Relaxed structures: P4/mmm K2PtCl4(111) on P4/nmm CaHBr(001)

2 cells of K2PtCl4(111) on 8 of CaHBr(001), with [10-1] along [100]; the film is strained by −1.6% and −4.7% in the plane and +3.2% along its normal. The learned potential PET-MAD placed the film on the substrate, for up to three pairs of terminations. DFT then relaxed up to 6 Å on each side of the interface, with the rest of the substrate held and the rest of the film rigid, and the same atoms of each slab alone.

The interface (48 Br, 48 Ca, 48 Cl, 48 H, 24 K and 12 Pt atoms), relaxed in r2SCAN+rVV10:
228
Lattice="-7.681 0 0 -3.8405 -15.362 0 0 0 56" pbc="T T F"
Br -9.603 -15.358 6.955
Br -5.762 -15.358 6.955
Br -9.603 -11.517 6.955
Br -5.762 -11.517 6.955
Br -5.762 -7.677 6.955
Br -1.922 -7.677 6.955
Br -5.762 -3.836 6.955
Br -1.922 -3.836 6.955
Ca -7.682 -13.439 8.311
Ca -3.842 -13.439 8.311
Ca -7.682 -9.599 8.311
Ca -3.842 -9.599 8.311
Ca -7.682 -5.758 8.311
Ca -3.842 -5.758 8.311
Ca -7.682 -1.918 8.311
Ca -3.842 -1.918 8.311
H -7.682 -15.36 9.599
H -3.841 -15.36 9.599
H -9.608 -13.44 9.597
H -5.767 -13.44 9.597
H -7.682 -11.519 9.599
H -3.841 -11.519 9.599
H -9.608 -9.6 9.597
H -5.767 -9.6 9.597
H -7.682 -7.679 9.599
H -3.841 -7.679 9.599
H -5.767 -5.759 9.597
H -1.927 -5.759 9.597
H -7.682 -3.838 9.599
H -3.841 -3.838 9.599
H -5.767 -1.919 9.597
H -1.927 -1.919 9.597
Ca -9.607 -15.36 10.892
Ca -5.767 -15.36 10.892
Ca -9.607 -11.519 10.892
Ca -5.767 -11.519 10.892
Ca -5.767 -7.679 10.892
Ca -1.926 -7.679 10.892
Ca -5.767 -3.838 10.892
Ca -1.926 -3.838 10.892
Br -7.681 -13.442 12.192
Br -3.841 -13.442 12.192
Br -7.681 -9.601 12.192
Br -3.841 -9.601 12.192
Br -7.681 -5.761 12.192
Br -3.841 -5.761 12.192
Br -7.681 -1.92 12.192
Br -3.841 -1.92 12.192
Br -9.601 -11.521 14.863
Br -5.761 -11.521 14.863
Br -5.761 -7.681 14.863
Br -1.92 -7.681 14.863
Br -5.761 -3.841 14.863
Br -1.92 -3.841 14.863
Br -5.761 0 14.863
Br -1.92 0 14.863
Ca -7.681 -13.442 16.175
Ca -3.841 -13.442 16.175
Ca -7.681 -9.601 16.175
Ca -3.841 -9.601 16.175
Ca -7.681 -5.761 16.175
Ca -3.841 -5.761 16.175
Ca -7.681 -1.92 16.175
Ca -3.841 -1.92 16.175
H -9.601 -13.442 17.468
H -5.761 -13.442 17.468
H -7.681 -11.521 17.468
H -3.841 -11.521 17.468
H -9.601 -9.601 17.468
H -5.761 -9.601 17.468
H -7.681 -7.681 17.468
H -3.841 -7.681 17.468
H -5.761 -5.761 17.468
H -1.92 -5.761 17.468
H -7.681 -3.841 17.468
H -3.841 -3.841 17.468
H -5.761 -1.92 17.468
H -1.92 -1.92 17.468
H -3.841 0 17.468
H 0 0 17.468
Ca -9.601 -11.521 18.76
Ca -5.761 -11.521 18.76
Ca -5.761 -7.681 18.76
Ca -1.92 -7.681 18.76
Ca -5.761 -3.841 18.76
Ca -1.92 -3.841 18.76
Ca -5.761 0 18.76
Ca -1.92 0 18.76
Br -7.681 -13.442 20.072
Br -3.841 -13.442 20.072
Br -7.681 -9.601 20.072
Br -3.841 -9.601 20.072
Br -7.681 -5.761 20.072
Br -3.841 -5.761 20.072
Br -7.681 -1.92 20.072
Br -3.841 -1.92 20.072
Br -9.601 -11.521 22.743
Br -5.761 -11.521 22.743
Br -5.761 -7.681 22.743
Br -1.92 -7.681 22.743
Br -5.761 -3.841 22.743
Br -1.92 -3.841 22.743
Br -5.761 0 22.743
Br -1.92 0 22.743
Ca -7.701 -13.425 24.046
Ca -7.699 -9.614 24.03
Ca -7.665 -5.75 24.043
Ca -3.838 -5.748 24.048
Ca -7.656 -1.932 24.044
Ca -3.84 -13.433 24.051
Ca -3.845 -9.611 24.079
Ca -3.842 -1.929 24.062
H -7.695 -15.342 25.298
H -5.783 -13.42 25.309
H -5.807 -9.614 25.305
H -7.688 -7.689 25.305
H -3.837 -7.663 25.285
H -1.897 -5.757 25.314
H -5.75 -5.728 25.345
H -1.89 -1.934 25.288
H -7.661 -0.009 25.297
H -9.615 -13.423 25.356
H -7.719 -11.514 25.368
H -3.852 -11.537 25.362
H -9.595 -9.625 25.351
H -7.639 -3.843 25.36
H -3.835 -3.844 25.362
H -5.748 -1.937 25.367
Ca -5.755 -15.356 26.518
Ca -5.774 -7.668 26.535
Ca -9.596 -15.358 26.6
Ca -5.802 -11.522 26.622
Ca -9.592 -7.69 26.577
Ca -1.879 -3.843 26.582
Ca -9.641 -11.519 26.735
Ca -5.727 -3.837 26.767
Br -3.941 -9.517 27.813
Br -3.929 -13.547 27.901
Br -3.749 -5.835 27.913
Br -3.707 -1.826 27.855
Br -7.712 -13.446 27.993
Br -7.682 -9.57 28.017
Br -7.663 -5.813 27.965
Br -7.694 -1.898 27.972
Cl -5.173 -3.819 29.987
Cl -10.266 -11.455 30.124
Cl -5.593 -12.052 31.334
K -2.63 -2.647 31.346
Cl -5.033 -0.79 31.311
K -11.073 -14.077 31.42
Pt -4.112 -10.27 31.407
Cl -2.78 -8.373 31.365
K -5.389 -6.447 31.395
Pt -6.459 -2.618 31.446
K -8.048 -10.216 31.511
Cl -7.846 -4.458 31.555
Cl -5.576 -9.161 32.817
Cl -7.832 -1.424 32.878
Cl -8.704 -12.9 33.135
Cl -3.077 -5.242 33.066
Cl -3.035 -2.308 34.547
Cl -3.81 -13.646 34.62
Pt -10.096 -11.806 34.623
K -6.24 -11.808 34.581
Cl -8.694 -9.963 34.628
K -3.376 -7.965 34.602
Cl -5.803 -6.005 34.627
Pt -4.42 -4.154 34.588
K -8.254 -4.11 34.627
K -5.365 -0.324 34.566
Cl -3.828 -10.732 36.113
Cl -5.748 -3.05 36.113
Cl -6.862 -14.428 36.289
Cl -8.783 -6.747 36.289
Cl -9.617 -15.205 37.826
Pt -8.219 -13.353 37.816
K -4.381 -13.356 37.816
Cl -6.822 -11.5 37.806
K -9.177 -9.509 37.815
Cl -3.856 -7.524 37.826
K -6.302 -5.675 37.816
Pt -2.458 -5.672 37.816
Cl -1.061 -3.819 37.806
K -3.416 -1.828 37.815
Cl -9.576 -12.278 39.342
Cl -3.815 -4.597 39.342
Cl -6.849 -8.293 39.518
Cl -1.089 -0.612 39.518
K -10.129 -14.903 41.044
Pt -6.285 -14.9 41.045
Cl -4.888 -13.047 41.035
K -7.243 -11.056 41.044
Pt -8.206 -7.219 41.045
K -4.368 -7.222 41.044
Cl -6.808 -5.366 41.035
K -1.482 -3.375 41.044
Cl -9.603 -9.071 41.055
Cl -3.843 -1.39 41.055
Cl -7.642 -13.825 42.571
Cl -1.882 -6.144 42.571
Cl -4.916 -9.84 42.746
Cl -6.836 -2.159 42.746
Cl -10.66 -14.587 44.235
Pt -6.297 -8.751 44.243
Cl -4.899 -6.906 44.235
Pt -0.537 -1.07 44.243
K -5.316 -12.578 44.279
Cl -7.688 -10.605 44.262
K -2.469 -8.787 44.273
K -7.237 -4.897 44.279
Cl -1.927 -2.924 44.262
K -4.389 -1.106 44.273
Cl -5.758 -15.34 45.745
Cl -7.678 -7.659 45.745
Cl -2.971 -11.452 46.082
Cl -4.891 -3.771 46.082
K -8.112 -10.256 47.432
K -2.351 -2.575 47.432
K -11.097 -14.259 47.455
Pt -4.39 -10.328 47.539
Cl -2.974 -8.499 47.494
K -5.336 -6.579 47.455
Pt -6.31 -2.647 47.539
Cl -4.894 -0.818 47.494
Cl -5.771 -12.195 47.581
Cl -7.691 -4.514 47.581
Cl -5.753 -9.222 49.043
Cl -7.673 -1.541 49.043

The strained slab of P4/mmm K2PtCl4(111) alone (48 Cl, 24 K and 12 Pt atoms), relaxed in r2SCAN+rVV10:
84
Lattice="-7.681 0 0 -3.8405 -15.362 0 0 0 33.6" pbc="T T F"
Cl -2.986 -11.364 7.212
Cl -4.905 -3.681 7.213
Pt -4.339 -10.266 8.717
Cl -2.965 -8.403 8.679
Pt -6.259 -2.584 8.718
Cl -4.884 -0.721 8.682
K -11.065 -14.009 8.763
Cl -5.753 -12.094 8.77
K -8.294 -10.334 8.792
K -5.304 -6.327 8.763
Cl -7.673 -4.412 8.768
K -2.534 -2.654 8.796
Cl -5.759 -9.139 10.169
Cl -7.679 -1.458 10.17
Cl -8.737 -12.922 10.489
Cl -2.975 -5.243 10.49
K -6.258 -11.799 11.947
K -3.414 -8.012 11.938
K -8.177 -4.118 11.945
K -5.333 -0.331 11.935
Cl -3.825 -13.674 11.996
Pt -10.113 -11.832 11.988
Cl -8.725 -9.983 11.969
Cl -5.746 -5.993 11.995
Pt -4.352 -4.152 11.989
Cl -2.963 -2.303 11.971
Cl -3.814 -10.743 13.482
Cl -5.734 -3.062 13.482
Cl -6.849 -14.44 13.657
Cl -8.769 -6.759 13.657
Cl -9.603 -15.217 15.194
Pt -8.205 -13.365 15.184
K -4.368 -13.368 15.184
Cl -6.808 -11.512 15.174
K -9.163 -9.521 15.184
Cl -3.842 -7.536 15.194
K -6.288 -5.687 15.184
Pt -2.444 -5.684 15.184
Cl -1.047 -3.831 15.174
K -3.402 -1.84 15.184
Cl -9.562 -12.29 16.71
Cl -3.801 -4.609 16.71
Cl -6.835 -8.305 16.886
Cl -1.075 -0.624 16.886
K -10.115 -14.915 18.413
Pt -6.272 -14.912 18.413
Cl -4.874 -13.059 18.403
K -7.229 -11.068 18.412
Cl -9.589 -9.083 18.423
Pt -8.192 -7.231 18.413
K -4.354 -7.234 18.413
Cl -6.794 -5.378 18.403
K -1.468 -3.387 18.412
Cl -3.829 -1.402 18.423
Cl -7.629 -13.837 19.939
Cl -1.868 -6.156 19.939
Cl -4.902 -9.852 20.115
Cl -6.822 -2.171 20.115
Cl -10.646 -14.599 21.603
K -5.302 -12.59 21.648
Cl -7.674 -10.617 21.63
Pt -6.284 -8.763 21.612
K -2.455 -8.799 21.641
Cl -4.886 -6.918 21.603
K -7.223 -4.909 21.648
Cl -1.913 -2.936 21.63
K -4.375 -1.118 21.641
Pt -0.523 -1.082 21.612
Cl -5.744 -15.352 23.113
Cl -7.664 -7.671 23.113
Cl -2.957 -11.463 23.45
Cl -4.877 -3.783 23.45
K -11.083 -14.271 24.823
K -8.098 -10.268 24.8
K -5.322 -6.59 24.823
K -2.337 -2.587 24.8
Cl -5.757 -12.207 24.95
Pt -4.376 -10.34 24.907
Cl -2.96 -8.51 24.863
Cl -7.677 -4.526 24.95
Pt -6.296 -2.659 24.907
Cl -4.88 -0.83 24.863
Cl -5.739 -9.234 26.411
Cl -7.659 -1.553 26.411
